Relaxed structures: Na3VTe4

In Na3VTe4, a fraction x of the V atoms was replaced by Ta. Every composition used one cell of 24 atoms with 3 of these sites, and the atoms and the lattice relaxed.

Na3VTe4 (R3m), relaxed in HSE06:
{"group": "R3m", "cell": {"a": 11.205, "c": 6.828}, "sites": [["Na", "9b", 0.1669, 0.3338, 0.3324], ["Te", "3a", 0, 0, 0.6353], ["Te", "9b", 0.212, 0.424, 0.7889], ["V", "3a", 0, 0, 0.0007]]}

Na3VTe4 (R3m), relaxed in r2SCAN:
{"group": "R3m", "cell": {"a": 11.22, "c": 6.819}, "sites": [["Na", "9b", 0.1671, 0.3342, 0.3317], ["Te", "3a", 0, 0, 0.6327], ["Te", "9b", 0.2112, 0.4224, 0.7903], ["V", "3a", 0, 0, 0.0013]]}

Na3VTe4 (R3m), relaxed in r2SCAN+D3(BJ)-ATM:
{"group": "R3m", "cell": {"a": 11.098, "c": 6.749}, "sites": [["Na", "9b", 0.1671, 0.3341, 0.3319], ["Te", "3a", 0, 0, 0.6292], ["Te", "9b", 0.21, 0.4201, 0.7914], ["V", "3a", 0, 0, 0.0011]]}

Na9TaV2Te12 (P3m1), unstable to distortion according to a learned potential, relaxed in PBEsol:
{"group": "P3m1", "cell": {"a": 11.094, "c": 6.713}, "sites": [["Na", "3d", 0.0015, 0.5008, 0.9991], ["Na", "3d", 0.1666, 0.3332, 0.6636], ["Na", "3d", 0.3356, 0.1678, 0.3302], ["Ta", "1a", 0, 0, 0.9973], ["Te", "1a", 0, 0, 0.6078], ["Te", "1b", "1/3", "2/3", 0.9674], ["Te", "1c", "2/3", "1/3", 0.2943], ["Te", "3d", 0.0862, 0.5431, 0.4637], ["Te", "3d", 0.1287, 0.2574, 0.1259], ["Te", "3d", 0.4202, 0.2101, 0.7925], ["V", "1b", "1/3", "2/3", 0.3405], ["V", "1c", "2/3", "1/3", 0.6681]]}

Na9TaV2Te12 (P3m1), unstable to distortion according to a learned potential, relaxed in r2SCAN:
{"group": "P3m1", "cell": {"a": 11.318, "c": 6.818}, "sites": [["Na", "3d", 0.0036, 0.5018, 0.9965], ["Na", "3d", 0.166, 0.332, 0.6604], ["Na", "3d", 0.3371, 0.1685, 0.3287], ["Ta", "1a", 0, 0, 0.9985], ["Te", "1a", 0, 0, 0.615], ["Te", "1b", "1/3", "2/3", 0.9755], ["Te", "1c", "2/3", "1/3", 0.3021], ["Te", "3d", 0.0903, 0.5451, 0.4636], ["Te", "3d", 0.1265, 0.2531, 0.1239], ["Te", "3d", 0.4242, 0.2121, 0.7921], ["V", "1b", "1/3", "2/3", 0.343], ["V", "1c", "2/3", "1/3", 0.6704]]}

Na9TaV2Te12 (P3m1), unstable to distortion according to a learned potential, relaxed in r2SCAN+D3(BJ)-ATM:
{"group": "P3m1", "cell": {"a": 11.181, "c": 6.764}, "sites": [["Na", "3d", 0.0024, 0.5012, 0.9986], ["Na", "3d", 0.1664, 0.3329, 0.6621], ["Na", "3d", 0.3358, 0.1679, 0.3302], ["Ta", "1a", 0, 0, 0.9973], ["Te", "1a", 0, 0, 0.6109], ["Te", "1b", "1/3", "2/3", 0.9713], ["Te", "1c", "2/3", "1/3", 0.2979], ["Te", "3d", 0.0878, 0.5439, 0.4636], ["Te", "3d", 0.1278, 0.2556, 0.1241], ["Te", "3d", 0.4218, 0.2109, 0.7921], ["V", "1b", "1/3", "2/3", 0.3415], ["V", "1c", "2/3", "1/3", 0.6689]]}

Na9Ta2VTe12 (P3m1), unstable to distortion according to a learned potential, relaxed in PBEsol:
{"group": "P3m1", "cell": {"a": 11.15, "c": 6.753}, "sites": [["Na", "3d", 0.0008, 0.5004, 0.9965], ["Na", "3d", 0.1653, 0.3305, 0.6651], ["Na", "3d", 0.3339, 0.167, 0.3312], ["Ta", "1b", "1/3", "2/3", 0.3309], ["Ta", "1c", "2/3", "1/3", 0.6682], ["Te", "1a", 0, 0, 0.6357], ["Te", "1b", "1/3", "2/3", 0.9434], ["Te", "1c", "2/3", "1/3", 0.281], ["Te", "3d", 0.0774, 0.5387, 0.459], ["Te", "3d", 0.1228, 0.2456, 0.1301], ["Te", "3d", 0.4103, 0.2051, 0.796], ["V", "1a", 0, 0, 0.007]]}

Na9Ta2VTe12 (P3m1), unstable to distortion according to a learned potential, relaxed in r2SCAN:
{"group": "P3m1", "cell": {"a": 11.368, "c": 6.873}, "sites": [["Na", "3d", 0.0013, 0.5007, 0.995], ["Na", "3d", 0.1645, 0.3291, 0.6644], ["Na", "3d", 0.335, 0.1675, 0.3291], ["Ta", "1b", "1/3", "2/3", 0.3314], ["Ta", "1c", "2/3", "1/3", 0.6692], ["Te", "1a", 0, 0, 0.6439], ["Te", "1b", "1/3", "2/3", 0.9503], ["Te", "1c", "2/3", "1/3", 0.2885], ["Te", "3d", 0.0817, 0.5409, 0.4567], ["Te", "3d", 0.1208, 0.2416, 0.1299], ["Te", "3d", 0.4146, 0.2073, 0.7941], ["V", "1a", 0, 0, 0.0092]]}

Na9Ta2VTe12 (P3m1), unstable to distortion according to a learned potential, relaxed in r2SCAN+D3(BJ)-ATM:
{"group": "P3m1", "cell": {"a": 11.236, "c": 6.809}, "sites": [["Na", "3d", 0.0007, 0.5003, 0.996], ["Na", "3d", 0.165, 0.3301, 0.6656], ["Na", "3d", 0.3343, 0.1672, 0.3304], ["Ta", "1b", "1/3", "2/3", 0.3307], ["Ta", "1c", "2/3", "1/3", 0.6681], ["Te", "1a", 0, 0, 0.6399], ["Te", "1b", "1/3", "2/3", 0.9464], ["Te", "1c", "2/3", "1/3", 0.2842], ["Te", "3d", 0.0792, 0.5396, 0.4574], ["Te", "3d", 0.122, 0.244, 0.1303], ["Te", "3d", 0.4121, 0.2061, 0.7946], ["V", "1a", 0, 0, 0.0083]]}

Na3TaTe4 (R3m), relaxed in HSE06:
{"group": "R3m", "cell": {"a": 11.385, "c": 6.949}, "sites": [["Na", "9b", 0.1669, 0.3339, 0.3325], ["Ta", "3a", 0, 0, 0.0006], ["Te", "3a", 0, 0, 0.6241], ["Te", "9b", 0.2082, 0.4163, 0.7926]]}

Na3TaTe4 (R3m), relaxed in PBEsol:
{"group": "R3m", "cell": {"a": 11.183, "c": 6.817}, "sites": [["Na", "9b", 0.167, 0.334, 0.3324], ["Ta", "3a", 0, 0, 0.0007], ["Te", "3a", 0, 0, 0.6165], ["Te", "9b", 0.2058, 0.4115, 0.7952]]}

Na3TaTe4 (R3m), relaxed in r2SCAN:
{"group": "R3m", "cell": {"a": 11.391, "c": 6.953}, "sites": [["Na", "9b", 0.1669, 0.3339, 0.3325], ["Ta", "3a", 0, 0, 0.0007], ["Te", "3a", 0, 0, 0.6235], ["Te", "9b", 0.2079, 0.4158, 0.7928]]}

Na3TaTe4 (R3m), relaxed in r2SCAN+D3(BJ)-ATM:
{"group": "R3m", "cell": {"a": 11.273, "c": 6.873}, "sites": [["Na", "9b", 0.167, 0.3341, 0.3322], ["Ta", "3a", 0, 0, 0.0009], ["Te", "3a", 0, 0, 0.6199], ["Te", "9b", 0.2067, 0.4134, 0.7942]]}
